Relaxed structures: Pm-3m KTaO3(110) on R-3m KHoS2(10-14)

3 cells of KTaO3(110) on 2 of KHoS2(10-14), with [001] along [1-210]; the film is strained by +2.0% and +0.4% in the plane and −0.8% along its normal. The learned potential PET-MAD placed the film on the substrate, for up to three pairs of terminations. DFT then relaxed up to 6 Å on each side of the interface, with the rest of the substrate held and the rest of the film rigid, and the same atoms of each slab alone.

The interface (14 Ho, 35 K, 63 O, 28 S and 21 Ta atoms), relaxed in r2SCAN+rVV10:
161
Lattice="3.9996 0 0 0 17.2291 0 0 0 53.76" pbc="T T F"
K 0.006 6.004 7.071
S 2.002 8.479 7.066
K 0.006 14.619 7.071
S 2.002 17.094 7.066
S 2.002 3.525 7.42
S 2.002 12.139 7.42
Ho 0 1.606 7.454
Ho 0 10.221 7.454
S 0.001 1.724 10.101
S 0.001 10.339 10.101
Ho 1.999 3.644 10.171
K 2.002 7.886 10.173
Ho 1.999 12.259 10.171
K 2.002 16.501 10.173
S 0 5.494 10.349
S 0 14.109 10.349
S 2 3.63 12.95
S 2 12.245 12.95
K 0 1.187 13.134
Ho 0 5.494 13.134
K 0 9.801 13.134
Ho 0 14.109 13.134
S 2 7.358 13.318
S 2 15.973 13.318
S 0 5.487 15.874
S 0 14.101 15.874
K 2 3.044 16.058
Ho 2 7.351 16.058
K 2 11.658 16.058
Ho 2 15.966 16.058
S 0 0.601 16.242
S 0 9.215 16.242
S 2 7.344 18.798
S 2 15.958 18.798
Ho 0 0.593 18.982
K 0 4.901 18.982
Ho 0 9.208 18.982
K 0 13.515 18.982
S 2 2.458 19.166
S 2 11.072 19.166
S 3.999 0.583 21.702
S 0 9.236 21.727
Ho 1.999 2.449 21.922
Ho 2 11.116 21.909
K 1.999 15.398 21.929
K 2 6.742 21.995
S 0 12.999 22.098
S 3.999 4.296 22.159
S 1.999 11.181 24.614
S 1.998 2.313 24.667
K 3.998 17.218 24.683
K 3.999 8.557 24.756
Ho 3.998 4.185 24.925
Ho 3.999 13.062 24.857
S 1.998 6.006 25.248
S 1.999 14.909 25.302
O 3.997 12.719 27.095
O 3.997 3.565 27.173
O 3.998 9.098 27.219
K 1.995 10.867 27.586
K 1.99 5.216 28.201
K 1.99 16.588 28.335
O 1.996 2.167 28.564
Ta 3.985 2.483 28.638
Ta 3.993 8.19 28.741
Ta 3.998 13.609 28.679
O 1.999 13.828 28.706
O 1.999 7.927 28.77
O 3.996 0.761 29.798
O 3.996 6.402 29.834
O 3.997 15.311 29.825
O 3.992 3.699 30.014
O 0.006 12.273 29.969
O 0.004 9.505 30.061
O 1.999 16.671 31.332
Ta 3.963 16.692 31.251
K 1.984 2.297 31.382
O 1.994 5.189 31.392
Ta 3.965 5.245 31.36
K 1.979 8.064 31.405
O 1.998 10.936 31.429
Ta 3.907 10.943 31.436
K 1.98 13.858 31.387
O 3.991 0.91 32.7
O 3.989 6.678 32.712
O 3.991 15.196 32.707
O 3.991 3.768 32.761
O 3.994 9.505 32.779
O 3.994 12.363 32.765
O 1.988 2.338 34.144
Ta 3.988 2.338 34.144
K 1.988 5.21 34.144
O 1.988 8.081 34.144
Ta 3.988 8.081 34.144
K 1.988 10.953 34.144
O 1.988 13.824 34.144
Ta 3.988 13.824 34.144
K 1.988 16.695 34.144
O 3.988 0.902 35.54
O 3.988 3.774 35.54
O 3.988 6.645 35.54
O 3.988 9.517 35.54
O 3.988 12.388 35.54
O 3.988 15.26 35.54
K 1.988 2.338 36.937
O 1.988 5.21 36.937
Ta 3.988 5.21 36.937
K 1.988 8.081 36.937
O 1.988 10.953 36.937
Ta 3.988 10.953 36.937
K 1.988 13.824 36.937
O 1.988 16.695 36.937
Ta 3.988 16.695 36.937
O 3.988 0.902 38.333
O 3.988 3.774 38.333
O 3.988 6.645 38.333
O 3.988 9.517 38.333
O 3.988 12.388 38.333
O 3.988 15.26 38.333
O 1.988 2.338 39.729
Ta 3.988 2.338 39.729
K 1.988 5.21 39.729
O 1.988 8.081 39.729
Ta 3.988 8.081 39.729
K 1.988 10.953 39.729
O 1.988 13.824 39.729
Ta 3.988 13.824 39.729
K 1.988 16.695 39.729
O 3.988 0.902 41.126
O 3.988 3.774 41.126
O 3.988 6.645 41.126
O 3.988 9.517 41.126
O 3.988 12.388 41.126
O 3.988 15.26 41.126
K 1.989 2.346 42.477
O 1.987 5.197 42.499
Ta 3.989 5.263 42.528
K 1.989 8.089 42.477
O 1.987 10.94 42.499
Ta 3.989 11.006 42.528
K 1.989 13.832 42.477
O 1.987 16.683 42.499
Ta 3.989 16.749 42.528
O 3.987 3.659 43.816
O 3.987 9.402 43.816
O 3.987 15.145 43.816
O 3.988 0.636 44.081
O 3.988 6.38 44.081
O 3.988 12.123 44.081
Ta 3.984 2.437 45.195
Ta 3.984 8.18 45.195
Ta 3.984 13.923 45.195
O 1.988 2.109 45.263
O 1.988 7.852 45.263
O 1.988 13.595 45.263
K 1.987 5.128 45.796
K 1.987 10.871 45.796
K 1.987 16.614 45.796
O 3.988 3.504 46.626
O 3.988 9.247 46.626
O 3.988 14.99 46.626

The strained slab of Pm-3m KTaO3(110) alone (21 K, 63 O and 21 Ta atoms), relaxed in r2SCAN+rVV10:
105
Lattice="3.9996 0 0 0 17.2291 0 0 0 33.6" pbc="T T F"
O 3.989 3.429 7.121
O 3.989 9.171 7.121
O 3.989 14.915 7.121
K 1.987 5.068 7.93
K 1.987 10.81 7.93
K 1.987 16.554 7.929
O 1.989 2.067 8.514
O 1.989 7.81 8.515
O 1.989 13.553 8.514
Ta 3.987 2.394 8.572
Ta 3.987 8.136 8.573
Ta 3.987 13.88 8.573
O 3.99 0.569 9.625
O 3.99 6.312 9.624
O 3.99 12.056 9.625
O 3.989 3.619 9.95
O 3.989 9.363 9.95
O 3.989 15.105 9.95
O 1.99 5.177 11.247
Ta 3.963 5.244 11.207
O 1.99 10.92 11.247
Ta 3.963 10.987 11.207
O 1.99 16.663 11.247
Ta 3.963 16.73 11.207
K 1.983 2.33 11.274
K 1.983 8.074 11.274
K 1.983 13.817 11.274
O 3.987 0.919 12.558
O 3.988 3.756 12.633
O 3.987 6.663 12.558
O 3.988 9.499 12.633
O 3.987 12.405 12.558
O 3.988 15.242 12.633
O 1.986 2.357 14.007
Ta 3.986 2.357 14.007
K 1.986 5.229 14.007
O 1.986 8.1 14.007
Ta 3.986 8.1 14.007
K 1.986 10.972 14.007
O 1.986 13.843 14.007
Ta 3.986 13.843 14.007
K 1.986 16.715 14.007
O 3.986 0.922 15.403
O 3.986 3.793 15.403
O 3.986 6.665 15.403
O 3.986 9.536 15.403
O 3.986 12.408 15.403
O 3.986 15.279 15.403
K 1.986 2.357 16.799
O 1.986 5.229 16.799
Ta 3.986 5.229 16.799
K 1.986 8.1 16.799
O 1.986 10.972 16.799
Ta 3.986 10.972 16.799
K 1.986 13.843 16.799
O 1.986 16.715 16.799
Ta 3.986 16.715 16.799
O 3.986 0.922 18.196
O 3.986 3.793 18.196
O 3.986 6.665 18.196
O 3.986 9.536 18.196
O 3.986 12.408 18.196
O 3.986 15.279 18.196
O 1.986 2.357 19.592
Ta 3.986 2.357 19.592
K 1.986 5.229 19.592
O 1.986 8.1 19.592
Ta 3.986 8.1 19.592
K 1.986 10.972 19.592
O 1.986 13.843 19.592
Ta 3.986 13.843 19.592
K 1.986 16.715 19.592
O 3.986 0.922 20.988
O 3.986 3.793 20.988
O 3.986 6.665 20.988
O 3.986 9.536 20.988
O 3.986 12.408 20.988
O 3.986 15.279 20.988
K 1.987 2.365 22.339
K 1.987 8.108 22.339
K 1.987 13.851 22.339
O 1.986 5.216 22.362
Ta 3.987 5.282 22.391
O 1.986 10.959 22.362
Ta 3.987 11.025 22.391
O 1.986 16.702 22.362
Ta 3.987 16.768 22.391
O 3.986 3.678 23.678
O 3.986 9.421 23.678
O 3.986 15.164 23.678
O 3.986 0.656 23.944
O 3.986 6.399 23.944
O 3.986 12.142 23.944
O 1.986 2.129 25.126
Ta 3.983 2.456 25.058
O 1.986 7.872 25.126
Ta 3.983 8.199 25.058
O 1.986 13.615 25.126
Ta 3.983 13.942 25.058
K 1.985 5.147 25.658
K 1.985 10.89 25.658
K 1.985 16.633 25.658
O 3.986 3.523 26.489
O 3.986 9.266 26.489
O 3.986 15.009 26.489
